Relaxed structures from a DFT study of C on Ga's site in GaAl7N8 (Cm)

They can include metastable forms and reference structures, such as a clean host or a free molecule. Learned potentials proposed many of the starting structures, and made any amorphous part.

A periodic cell (Al28CGa3N32, charge +1), relaxed in r2SCAN:
64
Lattice="-5.0094 -6.2314 -5.3961 5.0094 -6.2314 5.3961 -5.0098 -6.2314 5.3975" pbc="T T T"
Al -5.019 -7.713 -2.72
N -4.395 -9.291 -1.876
Al -2.495 -9.315 -1.812
N -4.405 -6.22 -1.773
Al -2.5 -6.222 -1.801
Al -2.491 -3.126 -1.814
N -6.849 -12.451 0.003
N -1.576 -12.454 0.003
C -0.013 -12.454 -0.001
N -6.981 -9.36 0.011
Ga -5.001 -9.333 0.007
N -1.904 -9.323 -0.004
N -1.955 -6.22 0.004
Ga -0.003 -6.223 0.001
N -1.903 -3.119 -0.005
N 0.503 -11.167 0.744
N 0.5 -1.273 0.743
Al -7.528 -10.952 0.871
N -4.314 -10.941 0.894
Al -2.407 -10.893 0.901
N 0.605 -7.862 0.929
Al -2.502 -7.772 0.923
Al -2.501 -4.668 0.925
N 0.606 -4.581 0.926
N -4.404 -7.729 0.985
N -6.922 -13.998 2.663
Al -4.995 -14 2.674
N -1.889 -14.006 2.709
Al -0.008 -10.959 2.676
N -6.922 -10.908 2.664
Al -4.995 -10.902 2.674
N -1.888 -10.897 2.708
N -1.915 -7.759 2.728
Al 0.009 -7.782 2.716
N -1.914 -4.684 2.729
Al 0.009 -4.66 2.714
Al -5.021 -7.787 2.78
N 0.617 -9.381 3.522
N -4.409 -15.55 3.592
Al -2.505 -15.565 3.593
N -4.392 -12.451 3.555
Al -2.498 -12.451 3.607
N -4.405 -9.354 3.592
Al -2.501 -9.341 3.595
N 0.669 -6.22 3.607
Al 2.588 -6.219 3.598
Al -2.507 -6.221 3.664
N -4.5 -6.221 3.917
Al -5.022 -15.612 5.362
N -1.919 -12.453 5.415
Al -0.006 -12.453 5.426
Al -5.021 -9.292 5.36
N -1.972 -9.311 5.411
Ga 0.008 -9.343 5.404
Al 0.042 -6.22 5.386
Al -2.505 -14.021 6.314
Al -2.503 -10.884 6.314
Al 2.6 -7.783 6.299
Al -2.519 -7.718 6.266
N 0.693 -7.732 6.289
N 0.606 -10.946 6.38
N -1.894 -14.017 8.111
N -1.893 -10.884 8.11
Al -0.011 -10.886 8.175

A periodic cell (Al28CGa3N32, charge -1), relaxed in r2SCAN:
64
Lattice="-5.0094 -6.2314 -5.3961 5.0094 -6.2314 5.3961 -5.0098 -6.2314 5.3975" pbc="T T T"
Al -5.008 -7.684 -2.762
N -4.386 -9.271 -1.887
Al -2.491 -9.314 -1.804
N -4.402 -6.197 -1.759
Al -2.5 -6.205 -1.8
Al -2.506 -3.124 -1.802
N -6.868 -12.412 0.027
Al -4.981 -12.437 -0.003
N -6.921 -9.322 -0.008
Ga -4.959 -9.329 0.01
N -1.883 -9.312 -0.009
N -1.965 -6.227 0.01
Ga -0.006 -6.159 0
N -1.948 -3.16 0.012
Al -5.007 -6.227 0.051
N 0.533 -1.37 0.765
N -4.245 -10.957 0.873
Al -7.57 -10.869 0.912
Al -2.267 -10.947 0.865
Al -2.508 -7.785 0.939
N 0.611 -7.733 0.927
Al -2.521 -4.686 0.938
N 0.59 -4.539 0.905
N 0.644 -10.698 1.01
N -4.405 -7.741 1.005
Al -4.948 -10.92 2.649
N -6.927 -13.992 2.673
Al -5.006 -14.002 2.701
N -1.89 -14.004 2.689
N -6.863 -10.9 2.696
N -1.851 -10.906 2.71
Al 0.046 -10.866 2.7
N -1.895 -7.761 2.736
Al 0.017 -7.763 2.718
N -1.921 -4.68 2.733
Al -0.001 -4.628 2.692
Al -5.058 -7.818 2.86
Al -2.499 -15.558 3.602
N -4.408 -15.541 3.612
N -4.373 -12.46 3.558
Al -2.476 -12.444 3.598
N -4.352 -9.415 3.554
Al -2.479 -9.355 3.588
N 0.612 -9.312 3.627
Al 2.526 -6.25 3.572
N 0.627 -6.19 3.6
Al -2.531 -6.223 3.68
N -4.471 -6.261 3.826
C -5.279 -7.021 4.941
Al -5.062 -9.213 5.291
N 3.372 -6.371 5.308
Al -4.972 -15.539 5.435
N -1.909 -12.428 5.408
N -1.965 -9.299 5.417
Ga -0.003 -9.338 5.455
Al -2.505 -14.003 6.29
Al -2.521 -10.864 6.31
Al 2.541 -7.816 6.285
Al -2.547 -7.7 6.267
N 0.651 -7.724 6.324
N 0.592 -10.951 6.42
N -1.938 -14.034 8.071
N -1.909 -10.895 8.12
Al -0.015 -10.92 8.233

A periodic cell (Al28CGa3N32, atomic moments summing to 0.5 μB), relaxed in r2SCAN:
64
Lattice="-5.0094 -6.2314 -5.3961 5.0094 -6.2314 5.3961 -5.0098 -6.2314 5.3975" pbc="T T T"
Al -5.025 -7.693 -2.754
N -4.387 -9.282 -1.907
Al -2.491 -9.313 -1.809
N -4.411 -6.201 -1.783
Al -2.507 -6.203 -1.81
Al -2.503 -3.127 -1.804
N -6.878 -12.413 0.026
Al -4.981 -12.441 0.006
N -6.916 -9.324 -0.008
Ga -4.964 -9.333 -0.019
N -1.882 -9.316 -0.012
N -1.959 -6.221 -0.001
Ga -0.004 -6.191 0
N -1.913 -3.146 0.005
N 0.482 -1.389 0.695
Al -7.563 -10.862 0.92
N -4.264 -10.944 0.879
Al -2.309 -10.915 0.885
Al -2.488 -7.779 0.918
N 0.613 -7.749 0.935
Al -2.517 -4.684 0.93
N 0.611 -4.582 0.924
N 0.65 -10.708 1.01
N -4.383 -7.741 0.958
N -6.933 -13.992 2.666
Al -5.005 -14.003 2.699
N -1.895 -14.006 2.693
N -6.865 -10.898 2.7
Al -4.964 -10.914 2.657
N -1.87 -10.893 2.718
Al 0.038 -10.861 2.696
Al -5.031 -7.83 2.724
N -1.91 -7.76 2.731
Al 0.014 -7.769 2.723
N -1.929 -4.688 2.733
Al -0.003 -4.65 2.703
N -4.411 -15.552 3.611
Al -2.504 -15.563 3.606
N -4.379 -12.454 3.56
Al -2.482 -12.445 3.602
N -4.399 -9.371 3.577
Al -2.498 -9.342 3.596
N 0.613 -9.315 3.631
N 0.634 -6.201 3.613
Al 2.535 -6.249 3.572
Al -2.526 -6.229 3.681
N -4.522 -6.322 3.839
C -5.211 -6.73 5.106
Al -5.033 -9.34 5.346
N 3.39 -6.346 5.324
Al -4.97 -15.553 5.437
Al 0.005 -12.452 5.421
N -1.902 -12.439 5.409
N -1.979 -9.304 5.421
Ga -0.005 -9.334 5.454
Al -2.504 -14.01 6.294
Al -2.501 -10.882 6.316
Al 2.552 -7.819 6.294
Al -2.54 -7.703 6.261
N 0.663 -7.726 6.325
N 0.597 -10.955 6.412
N -1.904 -14.034 8.085
N -1.906 -10.899 8.124
Al -0.023 -10.911 8.216

A periodic cell (Al28CGa3N32, atomic moments summing to 0.6 μB), relaxed in r2SCAN:
64
Lattice="-5.0094 -6.2314 -5.3961 5.0094 -6.2314 5.3961 -5.0098 -6.2314 5.3975" pbc="T T T"
Al -5.029 -7.769 -2.663
N -4.375 -9.347 -1.873
Al -7.521 -9.392 -1.804
Al -2.478 -9.361 -1.82
Al -2.508 -6.251 -1.805
N -4.408 -6.249 -1.769
Al -2.477 -3.141 -1.822
N -7.001 -9.414 0.012
Ga -5.014 -9.391 -0.02
N -1.897 -9.38 -0.009
Al -4.997 -6.251 0.024
N -1.944 -6.249 -0.008
N -1.898 -3.121 -0.011
N -1.607 -12.482 0.154
C -0.201 -12.483 0.58
N 0.476 -11.192 0.862
Al -7.554 -11.009 0.866
N -4.344 -10.977 0.901
Al -2.453 -10.91 0.941
N 0.618 -7.901 0.898
N -4.391 -7.813 0.878
Al -2.492 -7.814 0.899
Al -2.492 -4.686 0.901
N 0.618 -4.598 0.898
N 0.477 -1.309 0.863
N -1.902 -14.05 2.741
N -6.925 -14.025 2.664
Al -5.004 -14.04 2.68
Al -0.02 -10.962 2.732
N -6.925 -10.94 2.663
Al -5.005 -10.926 2.68
N -1.903 -10.915 2.741
Al -4.972 -7.782 2.683
N -1.857 -7.813 2.686
Al 0.042 -7.807 2.693
N -1.857 -4.687 2.688
Al 0.043 -4.694 2.694
N -4.35 -6.251 3.405
N -4.396 -12.483 3.549
N 0.635 -9.385 3.524
N -4.413 -15.6 3.572
Al -2.505 -12.483 3.617
N -4.412 -9.365 3.572
Al -2.512 -9.34 3.591
Al -2.538 -6.251 3.555
N 0.719 -6.251 3.605
Al 2.687 -6.25 3.617
N -1.864 -6.251 5.348
Al -5.018 -15.687 5.353
Ga -5.004 -12.48 5.392
N -1.908 -12.481 5.416
Al -5.019 -9.276 5.352
N -1.991 -9.317 5.407
Ga -0.004 -9.341 5.376
Al 0.028 -6.25 5.367
Al -2.496 -14.055 6.305
Al -2.495 -10.907 6.305
N 0.618 -10.919 6.273
N 0.666 -7.755 6.295
Al 2.558 -7.822 6.338
Al -2.544 -7.723 6.263
N -1.873 -14.055 8.09
Al 0.038 -10.951 8.078
N -1.873 -10.909 8.091

A periodic cell (Al28CGa3N32, atomic moments summing to 0.6 μB), relaxed in r2SCAN:
64
Lattice="-5.0094 -6.2314 -5.3961 5.0094 -6.2314 5.3961 -5.0098 -6.2314 5.3975" pbc="T T T"
Al -5.037 -7.713 -2.784
N -4.422 -9.292 -1.913
Al -2.523 -9.337 -1.832
N -4.449 -6.221 -1.813
Al -2.542 -6.222 -1.824
N -6.999 -9.337 -0.032
Ga -5.044 -9.293 -0.025
N -1.93 -9.343 -0.025
N -1.975 -6.221 -0.025
N -1.931 -3.101 -0.026
N 0.616 -11.168 0.72
N 0.619 -1.28 0.722
Al -7.449 -10.944 0.849
N -4.46 -10.854 0.913
Al -2.561 -10.908 0.861
N 0.585 -7.873 0.878
Al -2.521 -7.782 0.888
Al -2.524 -4.661 0.889
N 0.584 -4.569 0.879
N -4.419 -7.709 0.959
Al -0.03 -10.962 2.611
N -6.948 -14.005 2.675
Al -5.046 -14.027 2.677
N -1.919 -14.008 2.659
N -6.949 -10.902 2.674
Al -5.047 -10.881 2.677
N -1.92 -10.899 2.658
N -1.937 -7.786 2.683
Al -0.038 -7.801 2.652
N -1.938 -4.658 2.683
Al -0.039 -4.644 2.652
Al -5.035 -7.758 2.765
N -4.42 -12.454 3.519
N 0.587 -9.385 3.485
N 0.531 -6.222 3.479
N -4.441 -15.575 3.579
Al -2.535 -15.558 3.559
Al -2.522 -12.454 3.559
N -4.439 -9.333 3.577
Al -2.534 -9.35 3.56
Al 2.486 -9.338 3.562
Al -2.429 -6.222 3.625
Al 2.44 -6.221 3.576
N -4.384 -6.224 3.88
Al -5.038 -15.653 5.348
Al -5.038 -9.254 5.345
Ga -5.032 -12.452 5.365
N -1.944 -12.455 5.373
Al -0.033 -12.455 5.394
Ga -0.036 -9.386 5.372
N -1.991 -9.339 5.366
C -4.624 -6.224 5.373
N -1.777 -6.222 5.371
Al 0.17 -6.223 5.358
N 2.671 -6.223 5.362
Al -2.437 -7.73 6.245
Al -2.527 -14.018 6.283
Al -2.528 -10.891 6.283
N 0.549 -7.824 6.308
Al 2.447 -7.769 6.258
N 0.587 -10.969 6.357
N -1.918 -14.003 8.08
N -1.92 -10.905 8.082
Al -0.027 -10.92 8.164

A periodic cell (Al56CGa7N64, charge +1), relaxed in r2SCAN:
128
Lattice="-10.0192 -6.2314 0.0014 10.0192 -6.2314 -0.0014 -0.0004 -6.2314 10.7936" pbc="T T T"
Ga -4.998 -9.352 0.007
N 3.041 -9.368 0.008
Ga 5.021 -9.342 0.006
N -6.857 -6.232 0.001
Al -4.965 -6.231 0.001
N 3.12 -6.231 0.006
Al 5.029 -6.231 0
N 8.437 -6.232 -0.001
C 10.013 -6.233 -0.001
N 3.041 -3.094 0.008
N 0.514 -1.292 0.749
N 0.515 -11.169 0.75
Al 2.499 -10.96 0.873
Al -2.412 -10.908 0.899
N 0.615 -7.869 0.917
N -4.376 -7.763 0.923
Al -2.484 -7.795 0.909
Al 2.511 -7.796 0.906
Al 7.606 -7.787 0.898
Al -7.52 -7.734 0.875
N 5.697 -7.737 0.905
N -4.376 -4.699 0.923
Al -2.484 -4.668 0.91
Al 2.512 -4.666 0.907
N 5.697 -4.725 0.904
N 0.615 -4.593 0.917
Al -0.001 -13.967 2.67
Al -0.001 -10.959 2.67
Al -4.979 -10.91 2.689
N -1.884 -10.907 2.7
N 3.09 -10.914 2.671
N -6.93 -7.781 2.672
Al -5.011 -7.787 2.692
N -1.891 -7.792 2.703
Al 0.005 -7.797 2.699
N 3.133 -7.786 2.69
Al 5.04 -7.783 2.688
N 8.135 -7.788 2.699
Al -5.011 -4.676 2.692
N -1.891 -4.671 2.703
Al 0.005 -4.666 2.699
N 3.133 -4.677 2.69
N 0.631 -9.378 3.516
N 0.631 -3.085 3.516
Al -2.483 -12.463 3.606
N 0.604 -12.463 3.602
Al 2.505 -12.463 3.594
Al -7.488 -9.346 3.585
N -4.413 -9.345 3.591
Al -2.505 -9.345 3.593
Al 2.532 -9.349 3.584
N 5.606 -9.349 3.589
Al 7.514 -9.349 3.591
N -4.388 -6.231 3.554
Al -2.487 -6.231 3.598
N 0.603 -6.231 3.596
Al 2.514 -6.231 3.589
N 5.647 -6.231 3.56
N -1.895 -12.463 5.402
Al 0.012 -12.463 5.402
N 3.064 -12.463 5.391
Al -5.003 -9.35 5.396
Ga -10.011 -9.347 5.393
N -6.915 -9.349 5.397
N -1.946 -9.348 5.393
Ga 0.008 -9.347 5.391
N 3.104 -9.345 5.396
Al 5.016 -9.343 5.394
N 8.073 -9.347 5.392
Ga -5.001 -6.231 5.396
N -1.897 -6.231 5.401
Al 0.007 -6.231 5.407
N 3.054 -6.231 5.394
Ga 5.009 -6.231 5.393
Al -2.5 -14.017 6.304
N 0.626 -13.991 6.318
Al 2.522 -14.021 6.306
Al -7.511 -10.907 6.31
N -4.397 -10.872 6.325
Al -2.5 -10.908 6.304
N 0.625 -10.934 6.318
Al 2.521 -10.904 6.306
N 5.634 -10.868 6.319
Al 7.529 -10.907 6.302
N -4.385 -7.825 6.32
Al -2.491 -7.787 6.303
Al 2.508 -7.787 6.309
N 5.622 -7.82 6.324
N 0.612 -7.738 6.368
N 0.612 -4.724 6.369
Al -5.016 -14.012 8.102
N -1.889 -14.016 8.096
Al 0.01 -14.017 8.095
N 3.139 -14.021 8.103
N -6.934 -10.922 8.116
Al -5.016 -10.912 8.102
N -1.889 -10.909 8.096
Al 0.01 -10.909 8.094
N 3.138 -10.905 8.103
Al 5.044 -10.908 8.105
N 8.132 -10.902 8.104
Al -4.975 -7.785 8.106
N -1.887 -7.792 8.105
N 3.085 -7.772 8.115
Al -0.004 -17.132 8.163
Al -0.004 -7.794 8.163
Al -2.492 -15.567 8.989
N 0.609 -15.571 8.991
Al 2.51 -15.572 8.989
N -4.406 -12.462 8.993
Al -2.504 -12.463 8.986
N 0.636 -12.463 8.959
Al 2.532 -12.463 8.993
N 5.677 -12.462 9.021
Al 7.595 -12.463 9
N -4.387 -9.356 8.961
Al -2.492 -9.358 8.989
N 0.609 -9.355 8.991
Al 2.51 -9.353 8.989
N 5.632 -9.338 8.959
Al -7.515 -12.462 9.055
N 0.516 -6.231 9.301
N -1.887 -15.581 10.786
Al 0.001 -15.63 10.758
N -1.947 -12.463 10.792
Ga 0.006 -12.463 10.791
N -1.887 -9.346 10.786
Al 0.001 -9.296 10.758

A periodic cell (Al56CGa7N64, charge -1), relaxed in r2SCAN:
128
Lattice="-10.0192 -6.2314 0.0014 10.0192 -6.2314 -0.0014 -0.0004 -6.2314 10.7936" pbc="T T T"
Ga -4.971 -9.374 0.012
Al 0.051 -9.331 0.039
N 3.073 -9.325 0
N -6.884 -6.196 0.026
Al -4.997 -6.232 0.011
N 3.127 -6.207 0.001
Ga -5.008 -3.121 0.003
N 3.075 -3.09 0.003
N 0.544 -1.394 0.768
Al -2.273 -10.968 0.868
Al 2.441 -10.882 0.92
N -4.373 -7.767 0.92
Al -2.476 -7.811 0.904
Al 2.511 -7.769 0.907
N 5.658 -7.751 0.913
Al 7.549 -7.831 0.878
Al -7.547 -7.725 0.866
N 0.624 -7.744 0.932
N -4.391 -4.71 0.933
Al -2.504 -4.695 0.908
N 5.757 -4.748 0.894
Al 2.491 -4.644 0.891
N 0.598 -4.55 0.892
N 0.642 -10.716 1.017
Al 0.002 -13.937 2.621
N -1.869 -10.915 2.71
Al 0.043 -10.865 2.701
N 3.124 -10.897 2.72
Al 5.009 -10.907 2.703
N -6.927 -7.776 2.672
Al -5.012 -7.788 2.685
N -1.883 -7.797 2.702
Al 0.022 -7.772 2.714
N 3.125 -7.776 2.702
Al 5.027 -7.787 2.695
N 8.126 -7.791 2.679
N -1.897 -4.674 2.702
N 3.136 -4.671 2.678
Al 5.057 -4.685 2.663
Al 0.004 -4.639 2.676
N 0.623 -3.065 3.515
Al -2.476 -12.464 3.592
Al 2.497 -12.452 3.587
N 0.601 -12.445 3.605
N -4.415 -9.35 3.581
Al -2.5 -9.36 3.578
Al -7.497 -9.339 3.575
N 0.63 -9.303 3.626
Al 2.521 -9.336 3.609
N 5.613 -9.346 3.598
Al 7.519 -9.345 3.587
N -4.378 -6.238 3.554
Al -2.479 -6.238 3.597
N 0.595 -6.192 3.615
Al 2.503 -6.217 3.591
N 5.645 -6.235 3.558
N -1.903 -12.475 5.397
Al 0.007 -12.468 5.391
N 3.057 -12.466 5.392
N -6.927 -9.357 5.392
Al -5.015 -9.363 5.382
N -1.965 -9.364 5.386
N 8.072 -9.353 5.391
Ga -0.003 -9.323 5.444
N 3.109 -9.339 5.42
Al 5.015 -9.346 5.401
Ga -5.01 -6.235 5.388
N -1.903 -6.242 5.402
Al 0.006 -6.237 5.436
N 3.041 -6.236 5.401
Ga 4.998 -6.239 5.39
Ga 0.01 -3.122 5.387
Al -2.501 -14.025 6.304
N 0.617 -13.995 6.318
Al 2.51 -14.026 6.301
Al -7.527 -10.91 6.319
N -4.409 -10.882 6.322
Al -2.509 -10.92 6.299
N 0.622 -10.949 6.311
Al 2.515 -10.906 6.307
N 5.64 -10.877 6.313
Al 7.536 -10.916 6.307
N -4.411 -7.834 6.304
Al -2.514 -7.807 6.283
Al 2.481 -7.788 6.336
N 5.622 -7.823 6.326
N 0.589 -7.739 6.415
N 0.599 -4.715 6.385
Al -5.015 -14.019 8.11
N -1.892 -14.028 8.092
Al 0.009 -14.033 8.102
N 3.122 -14.029 8.094
N -6.945 -10.929 8.12
Al -5.033 -10.925 8.102
N -1.894 -10.932 8.086
Al 0.014 -10.941 8.082
N 3.15 -10.919 8.093
Al 5.044 -10.914 8.097
N 8.121 -10.929 8.112
Al -4.998 -7.802 8.092
N -1.945 -7.829 8.063
N 3.102 -7.78 8.126
Al -0.004 -17.166 8.213
Al -0.053 -7.827 8.26
N -4.405 -9.369 8.948
N 0.652 -9.431 8.949
Al -2.477 -15.585 8.998
N 0.603 -15.569 9.009
Al 2.5 -15.578 9.003
N -4.412 -12.467 9
Al -2.509 -12.476 8.989
N 0.638 -12.481 8.953
Al 2.533 -12.467 8.992
N 5.636 -12.479 8.999
Al 7.539 -12.511 8.973
Al -2.515 -9.38 8.98
Al 2.523 -9.369 8.987
N 5.644 -9.348 8.954
Al -7.549 -12.471 9.076
N 0.544 -6.271 9.204
C -0.271 -7.043 10.329
N 8.369 -12.614 10.707
Al -0.052 -9.222 10.684
N -1.868 -15.58 10.781
N -1.953 -12.476 10.787
Al 5.033 -12.462 10.791
Ga 0.005 -12.409 10.792
N -1.948 -9.399 10.781

A periodic cell (Al56CGa7N64, atomic moments summing to 0.6 μB), relaxed in r2SCAN:
128
Lattice="-10.0192 -6.2314 0.0014 10.0192 -6.2314 -0.0014 -0.0004 -6.2314 10.7936" pbc="T T T"
Al 0.045 -9.342 0.041
N 3.077 -9.327 0
N -6.897 -6.2 0.026
Al -5.002 -6.23 0.011
N 3.131 -6.214 0.004
Al 5.035 -6.235 -0.001
Ga -5.005 -3.119 0.003
N 3.048 -3.094 0.008
Ga 5.032 -3.139 0.01
N 0.484 -1.405 0.698
Al -2.314 -10.939 0.887
Al 2.451 -10.879 0.926
N -4.386 -7.767 0.92
Al -2.488 -7.808 0.909
N 0.625 -7.762 0.934
Al 2.514 -7.776 0.909
Al 7.563 -7.836 0.89
Al -7.547 -7.728 0.863
N 5.677 -7.75 0.911
N -4.388 -4.708 0.929
Al -2.504 -4.693 0.909
Al 2.51 -4.662 0.906
N 5.743 -4.743 0.897
N 0.617 -4.596 0.919
N 0.643 -10.742 1.003
Al -0.008 -13.946 2.637
Al -4.962 -10.916 2.676
N -1.872 -10.911 2.712
Al 0.042 -10.869 2.694
N 3.128 -10.899 2.719
N -6.942 -7.778 2.666
Al -5.019 -7.789 2.687
N -1.886 -7.797 2.703
Al 0.018 -7.779 2.715
N 3.132 -7.779 2.7
Al 5.035 -7.789 2.695
N 8.128 -7.793 2.684
Al -5.006 -4.676 2.705
N -1.897 -4.676 2.702
Al 0 -4.657 2.696
N 3.142 -4.675 2.688
N 0.622 -3.072 3.508
Al -2.475 -12.463 3.596
N 0.598 -12.45 3.596
Al 2.497 -12.451 3.587
Al -2.505 -9.355 3.584
Al -7.497 -9.343 3.578
N -4.419 -9.347 3.586
N 0.634 -9.311 3.616
Al 2.527 -9.339 3.605
N 5.616 -9.347 3.599
Al 7.518 -9.35 3.591
N -4.384 -6.242 3.556
Al -2.485 -6.241 3.598
N 0.601 -6.203 3.614
Al 2.51 -6.224 3.592
N 5.649 -6.236 3.56
N -1.903 -12.475 5.399
Al 0.006 -12.47 5.39
N 3.054 -12.47 5.392
N -6.929 -9.359 5.395
Al -5.016 -9.362 5.389
N -1.965 -9.362 5.392
Al 5.018 -9.35 5.401
N 8.073 -9.356 5.394
Ga -0.006 -9.342 5.424
N 3.112 -9.345 5.416
Ga -5.012 -6.237 5.392
N -1.904 -6.244 5.404
Al 0.003 -6.233 5.418
N 3.049 -6.235 5.399
Ga 5.004 -6.239 5.392
Ga 0.008 -3.124 5.39
Al -2.504 -14.026 6.305
N 0.614 -13.998 6.319
Al 2.508 -14.029 6.303
Al -7.526 -10.914 6.318
N -4.411 -10.882 6.327
Al -2.512 -10.922 6.3
N 0.62 -10.948 6.318
Al 2.515 -10.909 6.307
N 5.634 -10.88 6.32
Al 7.529 -10.917 6.305
N -4.406 -7.835 6.313
Al -2.514 -7.805 6.289
Al 2.505 -7.79 6.318
N 5.618 -7.825 6.329
N 0.611 -7.742 6.367
N 0.599 -4.728 6.388
N -1.896 -14.03 8.095
Al 0.005 -14.035 8.103
N 3.12 -14.03 8.098
N -6.956 -10.937 8.125
Al -5.036 -10.926 8.105
N -1.898 -10.934 8.089
Al 0.003 -10.939 8.086
N 3.135 -10.912 8.101
Al 5.037 -10.915 8.102
N 8.118 -10.926 8.112
Al -4.999 -7.804 8.098
N -1.912 -7.828 8.079
Al -0.027 -7.843 8.127
N 3.083 -7.781 8.126
Al 4.997 -7.79 8.108
Al -0.016 -17.157 8.202
Al -2.486 -15.582 9
N 0.6 -15.578 9.012
Al 2.498 -15.58 9.005
N -4.42 -12.471 9.002
Al -2.516 -12.479 8.989
N 0.635 -12.477 8.957
Al 2.531 -12.468 8.997
N 5.647 -12.481 9.005
Al 7.547 -12.504 8.966
N -4.398 -9.369 8.951
Al -2.509 -9.384 8.979
N 0.602 -9.39 8.976
Al 2.504 -9.365 8.992
N 5.633 -9.349 8.959
Al -7.546 -12.477 9.078
N 0.485 -6.336 9.232
C -0.2 -6.741 10.504
N 8.394 -12.596 10.719
Al -0.022 -9.352 10.741
N -1.876 -15.577 10.784
N -1.956 -12.475 10.789
Ga -0.001 -12.441 10.792
N -1.911 -9.388 10.777

A periodic cell (Al56CGa7N64, atomic moments summing to 0.5 μB), relaxed in r2SCAN:
128
Lattice="-10.0192 -6.2314 0.0014 10.0192 -6.2314 -0.0014 -0.0004 -6.2314 10.7936" pbc="T T T"
N -1.898 -9.365 0.017
N 3.022 -9.381 0.018
Ga 5.003 -9.353 0.017
Ga -5.016 -9.34 0.018
N -1.945 -6.231 0.012
Ga 0.008 -6.231 0.009
N 3.113 -6.231 0.02
Al 5.025 -6.231 0.017
N -1.899 -3.098 0.017
N 3.022 -3.08 0.018
N 8.395 -6.231 0.16
C -0.203 -12.463 0.587
N 0.479 -11.163 0.878
Al 2.466 -10.982 0.876
N 0.604 -7.885 0.914
N -4.386 -7.754 0.93
Al -2.492 -7.796 0.916
Al 2.5 -7.804 0.911
Al -7.554 -7.711 0.878
N 5.659 -7.748 0.932
N -4.386 -4.708 0.93
Al -2.492 -4.667 0.916
Al 2.5 -4.657 0.911
N 5.659 -4.714 0.931
N 0.605 -4.577 0.915
N 0.479 -1.299 0.879
Al -2.465 -10.894 0.957
Al 7.554 -7.799 0.955
Al -0.026 -13.978 2.737
Al -5.001 -10.906 2.713
N -1.91 -10.898 2.749
Al -0.025 -10.947 2.737
N 3.083 -10.925 2.676
N -6.936 -7.769 2.677
Al -5.022 -7.78 2.7
N -1.897 -7.796 2.711
Al 0.002 -7.804 2.699
N 3.117 -7.791 2.698
Al 5.018 -7.787 2.712
N 8.108 -7.796 2.748
Al -5.022 -4.682 2.699
N -1.897 -4.667 2.711
Al 0.002 -4.658 2.699
N 3.118 -4.672 2.698
N 0.628 -9.375 3.528
N 0.628 -3.087 3.528
Al -2.503 -12.463 3.637
N 0.596 -12.463 3.646
Al 2.496 -12.463 3.615
Al 2.526 -9.358 3.589
N 5.594 -9.357 3.601
Al 7.498 -9.358 3.618
Al -7.494 -9.336 3.591
N -4.425 -9.336 3.602
Al -2.521 -9.336 3.619
N -4.388 -6.231 3.566
Al -2.486 -6.231 3.607
N 0.599 -6.231 3.574
Al 2.504 -6.231 3.59
N 5.629 -6.231 3.576
Ga 0.004 -15.56 5.384
Ga -5.015 -12.462 5.416
N -1.894 -12.463 5.427
Al 0.013 -12.463 5.438
N 3.069 -12.463 5.409
Ga 5.023 -12.462 5.412
Ga 0.004 -9.365 5.384
N 3.114 -9.359 5.394
Al 5.019 -9.351 5.41
N -6.905 -9.335 5.395
Al -4.999 -9.343 5.411
N -1.952 -9.347 5.41
N 8.067 -9.347 5.409
N -1.891 -6.231 5.405
Al 0.021 -6.231 5.391
N 3.054 -6.231 5.394
Al -2.495 -14.02 6.322
N 0.632 -13.989 6.34
Al 2.529 -14.022 6.323
Al -7.509 -10.896 6.303
N -4.385 -10.869 6.329
Al -2.495 -10.905 6.321
N 0.632 -10.936 6.339
Al 2.529 -10.903 6.323
N 5.642 -10.873 6.338
Al 7.54 -10.913 6.322
N -4.377 -7.82 6.339
Al -2.479 -7.781 6.323
N 0.621 -7.783 6.271
Al 2.51 -7.797 6.301
N 5.634 -7.824 6.328
N 0.621 -4.679 6.271
Al -5 -14.023 8.107
N -1.885 -14.019 8.115
Al 0.015 -14.027 8.115
N 3.15 -14.015 8.122
N -6.885 -10.89 8.09
Al -5 -10.902 8.107
N -1.885 -10.907 8.115
Al 0.015 -10.899 8.114
N 3.15 -10.91 8.122
Al 5.064 -10.916 8.13
N 8.152 -10.898 8.112
Al -4.955 -7.779 8.131
N -1.867 -7.797 8.113
Al 0.048 -7.761 8.083
N 3.135 -7.805 8.088
Al 0.048 -4.702 8.083
N 0.66 -6.232 8.81
Al -2.477 -15.582 9.003
N 0.61 -15.587 8.991
Al 2.511 -15.586 8.99
Al -7.552 -12.463 8.962
N -4.399 -12.463 8.998
Al -2.501 -12.463 8.999
N 0.636 -12.463 8.97
Al 2.531 -12.463 9.007
Al 7.69 -12.463 9.043
N -4.373 -9.351 8.982
Al -2.477 -9.343 9.003
N 0.609 -9.339 8.991
Al 2.51 -9.339 8.989
N 5.647 -9.342 8.98
N 5.718 -12.463 9.053
Al -0.008 -15.672 10.764
N -6.892 -12.462 10.759
Al -4.997 -12.462 10.788
Al -0.009 -9.253 10.764
